Relaxed point defects in Li2SiBe3N4 (P-3m1)

Each is one defect in a periodic cell, named by the atoms that it adds and removes. Nearby atoms may have rearranged, and its site needn't be the most stable one. Unless it was free, the lattice is the bulk crystal's, which may come from another functional.

One N vacancy (Be36Li24N47Si12, charge +3), loosely relaxed in r2SCAN:
119
Lattice="8.6619 5.001 0 0 10.0019 0 0 0 10.8147" pbc="T T T"
N 4.331 4.163 1.448
N 7.214 4.166 1.448
N 2.885 6.673 1.447
N 1.447 9.17 1.447
N 4.331 9.164 1.443
N 5.779 11.672 1.444
N 0 1.661 1.688
Si -0.001 3.333 1.732
Be 2.954 3.324 1.74
N 1.447 4.17 1.69
Be 7.178 5.779 1.741
Be 1.471 5.896 1.737
N 0.001 6.668 1.675
N 5.774 6.668 1.675
Be 5.711 8.327 1.736
N 7.217 9.169 1.681
Be 1.486 10.782 1.735
Be 7.194 10.895 1.74
N 2.889 11.667 1.676
Be 4.288 5.809 1.786
Be 0.001 8.384 1.786
Be 4.377 10.809 1.784
Si 5.773 3.333 1.939
Si 2.888 8.337 1.938
Be 0.002 1.222 3.414
Be 1.829 4.39 3.416
Be 6.836 9.388 3.411
Si 0.004 6.668 3.458
Si 5.778 6.668 3.459
Si 2.89 11.668 3.461
Be 4.322 4.193 3.646
Be 2.905 6.648 3.647
Be 1.419 9.164 3.646
Be 4.342 9.194 3.649
Be 5.76 11.647 3.647
Be 7.245 14.163 3.645
N 2.893 8.335 3.721
N 5.777 13.333 3.722
N 4.341 5.839 3.933
N 0.003 8.327 3.934
N 4.328 10.839 3.935
N 1.453 0.841 3.976
N 2.886 3.323 3.975
N 1.436 5.838 3.977
N 7.212 5.84 3.973
N 5.781 8.324 3.974
N 7.233 10.835 3.97
Li 0.001 0.01 5.497
Li 2.88 4.997 5.498
Li 5.773 5.027 5.475
Li 1.421 7.49 5.475
Li 4.355 7.485 5.477
Li 2.891 10.026 5.474
Li 5.788 9.994 5.497
Li 4.313 12.487 5.474
Li 7.243 12.492 5.475
Li 1.58 2.422 5.562
Li 0.002 5.156 5.563
Li 7.086 7.423 5.561
N 0.001 1.673 6.944
N 1.44 4.164 6.944
N 4.332 4.165 6.921
N 7.216 4.168 6.923
N 2.886 6.67 6.923
N 1.447 9.169 6.921
N 4.333 9.165 6.922
N 7.225 9.164 6.943
N 5.779 11.669 6.921
N 2.887 1.667 7.073
N 0.002 6.667 7.073
N 5.777 6.667 7.073
Be 2.895 3.38 7.271
Be 1.489 5.815 7.272
Be 4.291 5.81 7.253
Be 7.258 5.805 7.271
Be 0.001 8.382 7.252
Be 5.771 8.38 7.273
Be 1.407 10.806 7.271
Be 4.374 10.811 7.251
Be 7.177 10.816 7.273
Si 0.002 3.334 7.396
Si 2.888 8.336 7.38
Si 5.774 13.335 7.38
Si 0.003 6.683 8.843
Si 5.763 6.659 8.843
Si 2.905 11.659 8.842
Be 0.001 1.609 8.975
Be 1.494 4.195 8.975
Be 4.294 4.184 8.955
Be 7.255 4.19 8.955
Be 2.886 6.625 8.955
Be 1.411 9.193 8.955
Be 4.37 9.185 8.954
Be 7.172 9.195 8.976
Be 5.779 11.627 8.955
N 0.003 3.332 9.212
N 2.889 8.334 9.156
N 5.777 13.336 9.156
N 2.891 3.322 9.331
N 1.44 5.84 9.333
N 4.33 5.83 9.31
N 7.211 5.836 9.332
N 0.003 8.338 9.31
N 5.776 8.325 9.33
N 1.456 10.839 9.33
N 4.339 10.831 9.311
N 7.227 10.841 9.329
Li 1.515 2.46 10.639
Li 0.001 5.082 10.64
Li 7.149 7.459 10.642
Li 5.756 4.931 10.728
Li 2.996 5.063 10.726
Li 4.26 7.519 10.724
Li 1.496 7.554 10.726
Li 2.91 9.931 10.724
Li 5.67 10.063 10.729
Li 4.403 12.52 10.726
Li 7.168 12.554 10.725
Li 8.661 14.878 10.726

One N vacancy (Be36Li24N47Si12, charge -1), loosely relaxed in r2SCAN:
119
Lattice="8.6619 5.001 0 0 10.0019 0 0 0 10.8147" pbc="T T T"
Li 5.778 5.049 0.058
Li 1.404 7.473 0.059
Li 4.378 7.477 0.061
Li 2.896 10.041 0.054
Li 4.3 12.476 0.055
Li 7.264 12.474 0.063
N 0.005 1.657 1.229
N 1.455 4.169 1.224
N 7.227 9.164 1.287
N 4.332 4.158 1.521
N 7.218 4.175 1.532
N 2.882 6.667 1.531
N 1.45 9.174 1.521
N 4.335 9.16 1.53
N 5.783 11.669 1.53
N 2.879 1.672 1.662
N 0.002 6.659 1.66
N 5.782 6.671 1.66
Be 1.362 0.853 1.76
Si 0.028 3.32 1.808
Be 2.829 3.397 1.761
Be 1.471 5.741 1.78
Be 7.311 5.86 1.778
Be 5.84 8.395 1.791
Be 7.198 10.749 1.792
Be 4.301 5.812 1.86
Be 0.004 8.372 1.86
Be 4.365 10.815 1.871
Si 2.886 8.334 1.993
Si 5.777 13.336 1.993
Si 2.853 1.687 3.433
Si 0.002 6.634 3.43
Si 5.807 6.683 3.431
Be 4.242 4.189 3.549
Be 7.287 4.236 3.533
Be 2.864 6.575 3.534
Be 1.382 9.234 3.548
Be 4.413 9.193 3.543
Be 5.793 11.587 3.542
Be 0.01 1.92 3.82
N 5.775 3.34 3.764
Be 1.225 4.033 3.82
N 2.884 8.331 3.764
Be 7.396 9.068 3.817
N 1.406 0.9 3.928
N 2.809 3.334 3.925
N 1.402 5.757 3.906
N 4.348 5.842 3.889
N 7.268 5.909 3.909
N 0.003 8.319 3.89
N 5.846 8.336 3.915
N 4.315 10.845 3.885
N 7.252 10.775 3.914
Li 0.002 0.073 5.393
Li 4.352 2.514 5.367
Li 2.825 4.963 5.392
Li 5.772 4.962 5.359
Li 1.477 7.525 5.359
Li 4.292 7.514 5.351
Li 2.885 9.977 5.368
Li 5.814 9.98 5.4
Li 7.187 12.532 5.35
Li 1.542 2.441 5.59
Li 0.002 5.102 5.581
Li 7.132 7.452 5.58
N 4.347 4.172 6.872
N 2.899 6.678 6.867
N 1.447 9.153 6.873
N 4.32 9.173 6.871
N 5.764 11.677 6.869
N 7.216 14.155 6.867
N 0.001 1.635 6.991
N 1.471 4.184 6.992
N 7.193 9.184 6.986
N 0 6.677 7.08
N 5.766 6.664 7.08
N 2.898 11.663 7.078
Be 4.298 5.815 7.153
Be 0 8.373 7.154
Be 4.368 10.814 7.162
Si 0.001 3.333 7.348
Be 2.921 3.388 7.292
Be 1.508 5.836 7.286
Be 7.249 5.78 7.286
Be 5.746 8.387 7.278
Be 1.414 10.779 7.292
Be 7.159 10.836 7.278
Si 2.889 8.335 7.355
Si 5.777 13.334 7.355
Be 0 1.617 8.927
Be 1.487 4.193 8.928
Si 0.002 6.688 8.856
Si 5.761 6.656 8.856
Be 7.179 9.192 8.929
Si 2.909 11.656 8.853
Be 4.314 4.194 9.027
Be 2.903 6.636 9.034
Be 1.413 9.169 9.026
Be 4.357 9.193 9.033
Be 5.767 11.635 9.035
Be 7.253 14.172 9.033
N 0.002 3.333 9.133
N 2.894 8.333 9.135
N 5.778 13.332 9.135
N 2.913 3.324 9.292
N 7.204 5.817 9.297
N 1.451 5.857 9.297
N 5.759 8.325 9.304
N 1.464 10.818 9.293
N 7.219 10.854 9.305
N 4.335 5.834 9.375
N 0.002 8.333 9.376
N 4.335 10.834 9.374
Li 1.374 2.542 10.691
Li 0.005 4.928 10.72
Li 7.287 7.537 10.719
Li 0.004 0.032 10.783
Li 2.861 4.983 10.784
Li 5.809 9.981 10.8

One N vacancy (Be36Li24N47Si12, charge +2, atomic moments summing to 0.4 μB), loosely relaxed in r2SCAN:
119
Lattice="8.6619 5.001 0 0 10.0019 0 0 0 10.8147" pbc="T T T"
N 1.449 9.168 1.45
N 4.327 9.164 1.449
N 5.777 11.674 1.449
N 4.335 4.163 1.45
N 7.214 4.165 1.451
N 2.887 6.674 1.451
N 0.001 1.652 1.629
N 1.456 4.175 1.63
N 7.207 9.175 1.625
Be 2.938 3.338 1.738
Be 7.199 5.788 1.739
Be 1.475 5.875 1.736
N 0.001 6.668 1.673
N 5.774 6.668 1.673
Be 5.726 8.34 1.736
Be 1.467 10.789 1.736
Be 7.19 10.875 1.739
N 2.89 11.668 1.673
Be 4.289 5.808 1.795
Be 0.002 8.384 1.796
Be 4.376 10.81 1.794
Si 0 3.333 1.948
Si 2.888 8.336 1.944
Si 5.776 13.335 1.944
Be 0.002 1.322 3.414
Be 1.743 4.339 3.414
Be 6.923 9.338 3.413
Si 0.003 6.667 3.455
Si 5.778 6.667 3.455
Si 2.889 11.668 3.455
Be 4.312 4.189 3.632
Be 2.897 6.639 3.632
Be 1.416 9.175 3.632
Be 4.353 9.191 3.634
Be 5.767 11.639 3.632
Be 7.249 14.175 3.631
N 2.891 8.334 3.725
N 5.777 13.334 3.725
N 4.337 5.836 3.926
N 0.002 8.33 3.926
N 4.33 10.837 3.927
N 1.452 0.842 3.969
N 2.885 3.322 3.967
N 1.435 5.835 3.969
N 7.214 5.842 3.967
N 5.781 8.323 3.967
N 7.233 10.835 3.964
Li 0.002 0.022 5.466
Li 1.558 2.434 5.521
Li 2.869 4.989 5.466
Li 5.774 5.023 5.457
Li 0.003 5.13 5.521
Li 7.108 7.435 5.521
Li 1.424 7.491 5.458
Li 4.351 7.487 5.458
Li 2.892 10.024 5.458
Li 5.798 9.988 5.467
Li 4.315 12.488 5.457
Li 7.24 12.494 5.457
N 0.001 1.67 6.931
N 1.441 4.165 6.932
N 4.333 4.164 6.919
N 7.217 4.167 6.92
N 2.888 6.67 6.921
N 1.447 9.169 6.919
N 4.331 9.165 6.92
N 7.224 9.166 6.931
N 5.777 11.671 6.919
N 2.888 1.667 7.078
N 0.001 6.665 7.078
N 5.777 6.668 7.078
Be 4.372 10.812 7.25
Be 2.893 3.378 7.261
Be 1.487 5.815 7.261
Be 4.294 5.811 7.251
Be 7.257 5.807 7.261
Be 0.002 8.379 7.251
Be 5.773 8.38 7.262
Be 1.409 10.809 7.261
Be 7.178 10.816 7.262
Si 0.001 3.333 7.387
Si 5.776 3.334 7.379
Si 2.887 8.335 7.38
Si 0.003 6.674 8.854
Si 5.773 6.663 8.854
Si 2.895 11.665 8.853
Be 0.002 1.615 8.975
Be 1.491 4.193 8.975
Be 4.294 4.187 8.965
Be 7.256 4.19 8.964
Be 2.886 6.624 8.964
Be 1.409 9.191 8.965
Be 4.371 9.188 8.965
Be 7.174 9.194 8.975
Be 5.779 11.625 8.965
N 0.002 3.334 9.187
N 2.89 8.334 9.156
N 5.777 13.335 9.156
N 2.89 3.328 9.333
N 1.441 5.835 9.334
N 4.334 5.834 9.315
N 7.217 5.836 9.335
N 0.002 8.334 9.315
N 5.777 8.328 9.332
N 1.45 10.838 9.333
N 4.333 10.835 9.316
N 7.226 10.836 9.332
Li 1.448 2.499 10.71
Li 5.759 4.946 10.747
Li 0 5.003 10.712
Li 2.972 5.049 10.746
Li 1.483 7.544 10.746
Li 4.275 7.513 10.745
Li 7.217 7.499 10.713
Li 0 9.906 10.747
Li 2.908 9.946 10.745
Li 5.694 10.049 10.748
Li 4.389 12.514 10.746
Li 7.181 12.545 10.746
